Relaxed crystal structures

RuCuBe2 (P4/mmm), relaxed in r2SCAN:
{"group": "P4/mmm", "cell": {"a": 2.787, "c": 5.285}, "sites": [["Ru", "1a", 0, 0, 0], ["Cu", "1b", 0, 0, 0.5], ["Be", "2h", 0.5, 0.5, 0.2395]]}

RuCuBe2 (P4/mmm), relaxed in r2SCAN:
{"group": "P4/mmm", "cell": {"a": 3.706, "c": 2.937}, "sites": [["Ru", "1a", 0, 0, 0], ["Cu", "1c", 0.5, 0.5, 0], ["Be", "2e", 0, 0.5, 0.5]]}

CoCuBe2 (P4/mmm), relaxed in r2SCAN:
{"group": "P4/mmm", "cell": {"a": 3.66, "c": 2.662}, "sites": [["Co", "1a", 0, 0, 0], ["Cu", "1c", 0.5, 0.5, 0], ["Be", "2e", 0, 0.5, 0.5]]}

CoCuBe2 (Fm-3m), relaxed in r2SCAN:
{"group": "Fm-3m", "cell": {"a": 5.25}, "sites": [["Co", "4a", 0, 0, 0], ["Be", "8c", 0.25, 0.25, 0.25], ["Cu", "4b", 0.5, 0.5, 0.5]]}

RhCuBe2 (P4/mmm), relaxed in r2SCAN:
{"group": "P4/mmm", "cell": {"a": 3.785, "c": 2.81}, "sites": [["Rh", "1a", 0, 0, 0], ["Cu", "1c", 0.5, 0.5, 0], ["Be", "2e", 0, 0.5, 0.5]]}
